Relaxed structures: amorphous Zn50W20Ge15Si15 oxide

A learned potential made each cell by melting and quenching, and DFT then relaxed it at 0 K.

A cell of the glass, with its volume free (Ge6O64Si6W7Zn19), relaxed in r2SCAN+rVV10:
102
Lattice="11.0058 0 0 0 11.0058 0 0 0 11.0058" pbc="T T T"
Zn 0.732 0.211 0.235
O 8.55 6.052 0.32
Zn 3.216 9.408 0.269
Ge 7.743 4.507 0.395
O 5.556 6.904 0.411
Si 10.66 3.243 0.648
Zn 7.343 7.611 0.606
O 8.976 3.262 0.683
Zn 8.791 1.181 0.823
O 1.243 9.516 0.898
O 7.017 0.353 1.029
O 10.811 1.668 0.985
O 2.699 2.536 0.993
Zn 4.573 4.045 1.291
Zn 1.544 5.656 1.278
O 3.44 5.576 1.503
O 6.509 4.422 1.589
O 0.238 4.298 1.713
Ge 4.391 7.048 1.755
O 3.297 8.403 1.939
O 7.59 8.223 2.341
W 1.103 8.679 2.568
O 8.913 0.584 2.714
O 1.147 6.896 2.728
O 10.376 8.967 2.708
O 4.73 2.989 2.916
Zn 8.655 9.675 3.163
O 5.289 6.949 3.281
Zn 6.618 4.29 3.529
O 2.31 4.05 3.717
Zn 0.346 4.197 3.654
O 8.205 3.096 3.761
Ge 6.865 7.632 3.877
O 1.73 9.585 3.947
O 7.74 5.986 4.025
W 9.227 1.631 4.182
O 10.81 2.427 4.272
W 3.624 3.059 4.35
O 3.094 1.385 4.543
O 7.393 9.21 4.591
O 10.104 10.946 4.85
O 10.526 5.261 4.966
O 5.367 3.866 5.118
Ge 8.855 5.448 5.324
Zn 2.579 10.696 5.269
O 3.948 9.353 5.55
O 8.197 1.314 5.684
O 6.041 7.241 5.671
O 3.305 6.379 5.929
Zn 6.816 2.679 5.965
Zn 7.24 10.489 6.081
O 5.772 0.902 6.181
O 3.093 3.573 6.215
W 4.43 7.787 6.21
O 10.862 8.899 6.227
O 7.884 4.338 6.337
Si 10.685 10.519 6.274
O 8.857 6.843 6.441
O 1.154 0.212 6.595
Zn 4.519 4.831 6.642
Zn 1.641 5.171 6.706
Zn 2.08 2.193 7.221
Ge 10.242 7.607 7.187
O 0.646 3.588 7.281
O 7.468 9.217 7.452
O 9.634 10.85 7.471
Si 5.117 0.984 7.646
O 0.576 6.596 7.637
O 3.527 0.678 7.669
Zn 7.656 5.419 7.947
O 4.531 7.983 7.96
O 5.465 2.564 8.114
O 5.429 5.126 8.288
O 9.482 2.267 8.416
O 2.716 5.713 8.473
O 1.672 8.786 8.534
Zn 1.89 10.698 8.483
Ge 10.486 3.671 8.566
O 5.993 0.05 8.655
O 9.472 5.083 8.657
Si 7.846 8.415 8.727
Si 9.696 0.712 8.847
O 9.506 8.043 8.791
O 7.123 6.973 8.937
O 2.392 2.516 9.161
Si 5.578 3.778 9.2
W 1.933 7.13 9.222
O 0.191 0.386 9.4
Zn 5.189 6.911 9.499
O 7.066 3.941 9.848
O 8.533 0.461 9.96
Zn 9.913 6.382 10.019
O 0.181 3.717 10.202
O 7.5 9.106 10.201
O 4.449 3.694 10.346
O 3.293 7.615 10.292
O 2.687 0.148 10.455
W 3.357 1.91 10.512
W 6.387 10.759 10.494
O 5.117 1.277 10.64
O 0.758 6.601 10.558
O 5.122 9.661 11.004

A cell of the glass, with its volume free (Ge5O62Si5W8Zn18), relaxed in r2SCAN+rVV10:
98
Lattice="10.8757 0 0 0 10.8757 0 0 0 10.8757" pbc="T T T"
Zn 4.27 5.955 0.071
O 2.358 5.739 0.232
O 7.723 8.589 0.238
W 3.93 9.304 0.182
O 2.878 2.451 0.342
O 6.955 2.913 0.31
O 8.281 0.275 0.765
O 0.523 1.134 0.812
O 7.728 5.544 0.783
Zn 6.27 1.045 0.958
O 5.113 10.208 1.122
O 5.163 4.774 1.213
O 2.834 8.46 1.279
Si 1.776 2.031 1.409
W 6.812 4.206 1.52
Zn 9.611 1.468 1.618
O 10.78 6 1.65
Zn 1.596 7.013 1.56
W 8.338 9.477 1.736
O 0.968 3.455 1.817
O 9.121 3.462 1.89
O 10.109 9.604 2.048
W 10.48 4.475 2.522
O 6.302 1.954 2.646
O 8.454 7.767 2.848
O 2.32 1.512 2.867
O 7.207 9.997 2.924
O 2.293 6.524 3.283
O 6.862 4.56 3.383
O 9.982 1.189 3.54
O 9.232 5.436 3.726
O 1.854 9.914 3.744
Zn 10.793 10.094 3.769
O 3.406 4.13 3.917
Si 5.963 1.393 4.125
Zn 1.938 3.005 4.11
O 4.591 0.478 4.151
O 0.359 4.085 4.209
O 4.892 6.627 4.215
W 9.149 7.143 4.381
O 10.729 7.966 4.433
W 3.327 5.807 4.542
W 2.811 0.226 4.622
O 7.187 0.676 4.924
Ge 8.904 1.068 4.937
Ge 7.005 3.817 4.972
O 5.676 2.691 5.099
O 8.586 3.008 5.068
O 9.484 10.204 5.212
O 1.808 1.554 5.46
Zn 6.148 6.721 5.601
O 7.895 7.631 5.631
Zn 10.037 4.214 5.77
O 2.29 6.275 5.969
O 9.933 6.131 6.101
O 3.04 10.192 6.117
O 7.085 5.047 6.221
Zn 0.735 7.2 6.241
O 4.338 4.79 6.261
O 9.611 1.378 6.672
O 4.961 7.62 6.851
Zn 9.665 9.724 7
Zn 0.74 1.77 7.106
O 0.053 3.587 7.403
Zn 8.667 6.508 7.516
O 0.255 8.615 7.497
O 7.216 1.901 7.732
Ge 4.031 4.638 7.91
O 4.072 1.348 8.045
Si 8.715 1.323 8.055
Zn 3.025 10.475 8.052
Zn 6.963 4.526 8.188
O 1.415 0.723 8.53
O 6.556 9.091 8.488
O 8.838 10.652 8.506
Ge 5.658 1.77 8.612
O 8.814 4.721 8.56
W 5.36 7.794 8.555
O 5.37 3.583 8.68
O 2.545 4.001 8.686
O 1.005 6.535 8.748
O 6.824 6.491 8.721
Si 10.057 3.726 8.784
O 4.224 6.054 8.931
Si 0.094 7.899 8.989
O 3.863 8.986 8.995
O 9.394 7.472 9.054
O 9.461 2.247 9.16
Zn 2.718 1.939 9.444
Ge 1.572 5.161 9.685
Zn 7.496 10.151 9.825
O 6.049 0.673 9.898
O 0.152 4.178 10.008
O 0.536 8.81 10.211
Zn 8.054 6.84 10.319
Zn 0.852 10.667 10.308
O 2.873 10.666 10.501
O 5.068 7.739 10.627

A cell of the glass, with its volume free (Ge6O64Si6W7Zn19), relaxed in r2SCAN+rVV10:
102
Lattice="11.0042 0 0 0 11.0042 0 0 0 11.0042" pbc="T T T"
O 7.469 3.289 0.13
Si 7.482 9.984 0.173
Zn 4.708 10.707 0.181
O 2.226 6.648 0.455
O 4.87 1.589 0.589
Ge 9.108 3.566 0.648
Zn 3.641 5.192 0.666
O 0.848 4.066 0.927
O 9.283 5.198 1.192
Zn 1.642 9.83 1.245
O 6.996 6.428 1.26
O 3.569 9.845 1.405
Zn 6.027 2.898 1.468
O 4.668 7.169 1.758
O 7.703 9.793 1.777
O 9.502 2.359 1.925
O 5.005 4.52 1.908
Si 1.721 6.688 2.002
O 0.131 6.765 1.988
Zn 8.123 0.718 2.093
Si 9.918 5.849 2.551
Ge 3.955 8.564 2.551
O 0.594 10.332 2.648
Zn 10.913 1.088 2.72
W 6.196 5.808 2.725
Zn 0.998 3.829 2.845
O 2.295 5.361 2.756
O 2.22 8.045 2.762
O 6.883 1.944 2.974
Zn 7.978 8.484 3.078
O 1.604 2.062 3.174
O 7.375 4.591 3.261
O 9.052 6.888 3.393
O 10.38 4.606 3.503
Zn 8.734 3.263 3.64
O 9.249 0.394 3.699
O 4.281 1.739 3.753
O 6.556 7.316 3.774
O 4.447 9.108 4.094
Si 2.752 1.872 4.344
Zn 1.405 10.013 4.311
Ge 5.917 1.704 4.444
Zn 3.152 4.963 4.419
O 4.926 5.626 4.49
O 8.541 9.062 4.876
Si 9.225 10.508 5.03
O 2.423 0.513 5.142
Zn 5.15 7.655 5.102
O 6.541 0.207 5.22
O 2.661 3.235 5.248
O 9.357 2.517 5.293
Zn 8.996 7.064 5.347
O 6.208 2.886 5.641
O 10.827 10.385 5.56
O 2.239 8.861 5.726
O 8.545 5.146 5.903
O 2.318 5.965 5.879
Zn 5.293 4.453 6.027
O 10.84 7.268 5.974
W 1.5 7.4 6.501
O 8.802 0.112 6.551
W 9.369 3.734 6.605
Zn 3.098 10.488 6.618
O 0.091 4.088 6.927
O 5.368 7.519 6.954
Zn 1.997 3.71 7.12
W 6.628 10.782 7.099
O 4.875 10.404 7.199
O 8.35 7.167 7.306
Ge 10.528 10.715 7.324
O 3.789 4.399 7.467
O 1.442 10.775 7.696
O 6.308 5.032 7.819
Ge 6.657 6.779 7.775
O 8.55 3.093 8.045
O 10.138 9.1 7.991
O 7.397 9.445 7.99
O 6.707 1.127 8.189
O 1.706 7.556 8.257
O 1.569 2.416 8.73
O 10.509 0.638 8.843
Ge 4.859 4.614 8.818
W 8.943 8.081 8.923
O 1.233 4.966 9.312
O 5.149 2.972 9.425
O 7.172 7.212 9.425
W 1.35 0.5 9.504
Zn 7.637 2.111 9.562
O 10.134 6.992 9.617
O 3.331 0.815 9.755
Zn 1.097 6.825 9.924
O 4.687 5.806 10.075
O 10.081 3.321 10.185
W 0.946 3.494 10.25
Si 4.038 2.207 10.352
O 8.661 9.136 10.406
O 1.386 9.922 10.36
O 2.975 3.364 10.78
O 6.018 9.377 10.768
Zn 5.817 7.316 10.936
O 7.695 0.568 10.975
O 0.852 1.477 10.964

A cell of the glass, with its volume free (Ge5O62Si5W8Zn18), relaxed in r2SCAN+rVV10:
98
Lattice="10.9094 0 0 0 10.9094 0 0 0 10.9094" pbc="T T T"
W 9.205 6.784 0.168
O 3.444 9.035 0.271
W 5.157 5.438 0.506
O 10.654 7.769 0.488
Ge 6.441 10.713 0.637
O 3.516 1.003 0.708
O 1.425 4.361 0.813
Zn 10.437 9.747 1.095
O 8.12 10.889 1.064
O 6.368 4.341 1.204
W 8.737 1.839 1.448
O 5.614 6.986 1.357
W 3.251 10.215 1.526
O 1.462 10.402 1.635
O 10.329 1.099 1.723
O 2.118 7.077 1.665
O 3.802 5.122 1.769
O 8.486 6.47 1.789
O 5.311 10.319 1.905
W 1.916 5.386 2.178
O 8.832 3.432 2.339
O 6.984 1.773 2.486
O 9.873 8.988 2.831
O 0.241 5.716 2.889
Zn 0.854 1.11 3.049
Zn 6.862 3.82 3.023
Zn 6.017 6.905 3.237
Zn 9.797 7.09 3.233
O 3.421 9.429 3.208
O 0.337 2.929 3.704
Zn 9.958 4.265 3.711
O 8.535 0.121 3.922
O 2.543 4.599 3.861
Zn 5.273 9.749 3.962
O 2.455 1.65 4.06
O 5.132 3.356 4.103
O 6.785 8.486 4.088
Ge 7.232 1.252 4.182
O 4.237 6.462 4.243
Si 9.706 9.932 4.151
O 6.646 5.331 4.367
O 0.205 10.664 4.416
O 9.18 5.766 4.63
Zn 3.004 8.007 4.574
O 5.738 0.558 4.766
Ge 1.661 3.166 4.861
Zn 4.115 1.582 4.984
O 7.84 2.643 4.988
W 4.359 4.737 4.992
O 1.211 7.528 5.155
O 9.138 8.94 5.325
Si 7.827 5.593 5.53
Si 7.593 8.488 5.52
O 0.767 4.693 5.722
O 4.315 8.963 5.686
Zn 1.285 0.27 5.882
O 3.194 3.511 5.864
O 0.852 2.167 6.235
O 7.516 7.037 6.193
O 3.09 0.649 6.516
W 1.027 6.296 6.479
O 5.021 5.116 6.597
O 6.797 9.414 6.593
O 8.004 4.638 6.817
Zn 8.245 2.653 6.861
Si 5.226 9.071 6.993
O 0.32 9.995 7.238
O 2.598 6.401 7.272
O 10.533 6.552 7.546
O 5 10.488 7.834
Ge 0.641 2.76 7.879
Si 3.638 0.467 7.999
O 8.073 1.089 7.967
O 9.845 3.178 8.003
O 5.128 7.886 8.061
Zn 9.362 5.076 8.207
Zn 4.361 6.067 8.255
O 1.572 4.087 8.412
Zn 6.783 0.037 8.677
O 4.081 1.791 8.798
O 0.582 1.296 8.899
W 0.795 10.11 8.925
O 2.619 10.572 8.963
Zn 9.488 1.374 9.217
O 1.227 8.44 9.357
Zn 6.259 7.832 9.661
O 5.914 5.875 9.764
Zn 2.425 4.38 10.026
O 9.564 5.321 10.119
O 3.454 6.066 10.104
O 8.141 7.782 10.082
O 6.29 9.727 10.111
O 10.317 10.349 10.114
Ge 4.492 1.992 10.506
O 4.221 3.676 10.598
Zn 2.281 7.479 10.631
O 6.113 1.362 10.687
O 8.769 2.397 10.698

A cell of the glass, with its volume free (Ge6O64Si6W7Zn19), relaxed in r2SCAN+rVV10:
102
Lattice="11.0757 0 0 0 11.0757 0 0 0 11.0757" pbc="T T T"
O 4.497 0.423 0.082
Ge 6.065 1.209 0.137
O 11.046 5.314 0.054
Ge 4.339 9.724 0.096
O 3.254 3.392 0.245
O 4.353 5.861 0.344
Zn 8.738 10.735 0.314
W 0.624 6.98 0.648
O 5.968 2.868 0.666
O 11.01 8.781 0.835
O 9.256 3.598 1.232
O 7.091 0.363 1.287
O 1.032 2.442 1.307
Zn 5.684 6.822 1.323
O 5.135 8.769 1.334
O 2.789 9.757 1.254
O 8.42 9.258 1.533
O 6.945 5.045 1.637
O 9.826 6.903 1.695
Si 9.795 8.538 1.929
O 1.658 6.644 1.968
W 10.489 2.637 2.081
Zn 2.949 3.048 2.212
Zn 8.802 5.359 2.16
Ge 5.997 3.66 2.277
Zn 6.607 9.537 2.334
O 9.741 1.077 2.625
O 3.839 0.919 2.719
O 4.442 4.021 2.852
W 2.778 10.549 2.871
O 6.467 7.45 3.067
O 1.151 0.03 3.208
Zn 7.892 0.875 3.204
O 10.245 9.034 3.387
O 6.683 2.469 3.494
O 10.699 3.69 3.476
O 6.561 10.646 3.919
O 2.126 2.671 3.963
Zn 5.28 1.077 4.077
O 8.807 5.967 4.055
O 3.344 9.567 4.252
Zn 10.633 10.81 4.317
O 6.499 5.014 4.588
W 7.117 6.715 4.553
Zn 10.077 7.965 4.93
O 8.831 0.443 5.122
Zn 10.072 4.733 5.11
O 8.124 8.186 5.225
Zn 6.935 3.365 5.385
O 0.118 1.512 5.478
Zn 7.415 10.022 5.6
O 4.311 0.917 5.69
W 1.65 2.72 5.669
O 8.847 3.277 5.669
O 0.1 9.523 5.806
O 10.665 6.438 5.889
O 5.916 7.067 5.942
Ge 9.533 1.726 6.144
O 3.427 3.549 6.148
O 0.641 4.072 6.118
Zn 3.891 10.126 6.06
O 5.666 9.581 6.723
O 5.95 2.622 6.845
O 2.222 1.645 7.068
W 4.214 2.247 7.179
Si 5.522 7.996 7.208
Si 0.766 9.416 7.239
Si 10.766 6.8 7.447
O 3.994 7.825 7.546
O 2.225 10.107 7.456
O 7.985 10.344 7.518
O 0.991 7.825 7.64
O 9.462 7.716 7.792
O 9.579 1.623 7.863
O 4.25 0.415 8.234
Ge 9.144 9.356 8.304
O 10.912 5.565 8.416
O 6.652 7.702 8.361
O 10.802 10.049 8.383
Zn 6.19 10.777 8.429
O 3.992 2.92 8.84
Zn 2.728 7.313 8.78
Si 2.895 10.8 8.843
O 3.045 5.391 9.05
Zn 10.975 1.008 9.174
Zn 8.475 2.154 9.443
O 0.427 3.013 9.475
O 5.837 4.632 9.522
O 1.811 0.631 9.603
O 6.786 1.198 9.607
O 8.802 4.112 9.664
Ge 10.541 4.42 9.681
O 3.296 9.487 9.738
Si 6.974 8.241 9.867
O 8.441 9.065 9.899
O 5.904 9.472 10.051
W 4.158 4.595 10.168
O 1.658 7.375 10.357
Zn 1.945 2.353 10.467
O 9.662 1.045 10.61
Zn 7.369 5.065 10.577
O 7.047 7.019 10.896

A cell of the glass, with its volume free (Ge5O62Si5W8Zn18), relaxed in r2SCAN+rVV10:
98
Lattice="11.0136 0 0 0 11.0136 0 0 0 11.0136" pbc="T T T"
Zn 5.956 6.414 0.032
Ge 5.867 1.198 0.09
Si 4.211 3.831 0.192
O 1.262 1.746 0.371
O 8.939 4.016 0.486
O 10.21 6.917 0.574
Zn 2.451 9.286 0.624
Zn 10.328 9.347 0.695
O 4.327 9.458 0.7
Zn 1.098 6.877 0.95
Si 7.943 2.919 1.141
O 4.695 6.57 1.502
O 10.577 0.216 1.648
O 0.923 8.777 1.662
O 5.809 0.891 1.825
O 4.003 4.078 1.814
O 2.719 0.097 1.851
O 6.681 3.68 1.86
W 1.177 0.806 2.326
O 8.753 2.135 2.289
Zn 4.962 10.272 2.309
O 1.9 6.025 2.443
O 9.061 9.25 2.465
Zn 5.308 2.558 2.809
O 7.879 6.595 2.757
W 3.819 5.836 2.853
O 6.279 8.854 2.934
Zn 9.04 0.326 2.963
O 1.349 2.373 3.136
Zn 6.949 4.985 3.295
W 7.86 8.258 3.369
Zn 0.777 8.898 3.576
O 10.677 4.442 3.663
O 3.636 7.58 3.729
O 10.926 7.204 3.845
Zn 9.42 3.056 3.886
O 5.162 5.378 3.946
O 0.935 10.845 3.925
O 4.267 10.315 4.074
W 0.791 5.669 4.218
O 4.422 2.445 4.416
O 2.597 4.929 4.361
O 7.779 10.963 4.416
Zn 2.633 2.986 4.519
O 7.718 3.796 4.581
O 9.751 1.4 4.843
W 3.874 8.9 5.026
O 8.1 8.147 5.17
O 1.894 8.5 5.261
Zn 0.416 0.891 5.611
O 5.285 8.214 5.846
W 8.083 0.915 5.962
O 0.638 5.663 5.983
O 1.711 2.255 6.143
Zn 5.133 2.756 6.127
O 6.387 1.277 6.337
Ge 7.805 4.135 6.324
O 8.674 5.665 6.355
O 3.368 9.919 6.587
Ge 8.525 7.373 6.731
O 8.629 2.646 6.781
Ge 1.719 9.365 6.844
O 6.201 4.227 6.997
O 0.451 10.509 7.002
O 8.589 10.725 7.136
O 10.037 8.044 7.236
O 3.749 3.267 7.523
Si 2.331 2.521 7.62
Zn 0.219 6.532 7.66
Zn 5.438 7.911 7.765
O 7.328 7.741 7.941
O 1.654 8.129 8.067
O 4.243 6.461 8.273
Zn 9.978 9.958 8.305
Zn 4.895 4.64 8.406
O 2.446 1.108 8.472
O 1.234 3.225 8.672
O 1.715 5.789 8.78
O 9.847 5.702 8.892
Ge 2.887 7.273 9.074
O 4.16 8.868 9.074
O 10.502 0.91 9.205
Si 1.479 4.48 9.711
W 1.123 0.903 9.804
Zn 8.043 8.174 9.753
O 9.497 9.28 10.024
O 5.766 10.853 10.018
O 1.391 10.224 10.223
Si 5.106 9.376 10.312
O 5.307 4.715 10.378
O 2.824 4.185 10.503
O 6.27 8.271 10.485
W 9.537 5.552 10.633
O 7.847 6.252 10.582
O 0.324 4.695 10.793
O 2.51 7.434 10.758
O 7.407 1.998 10.913
O 4.498 2.265 10.862
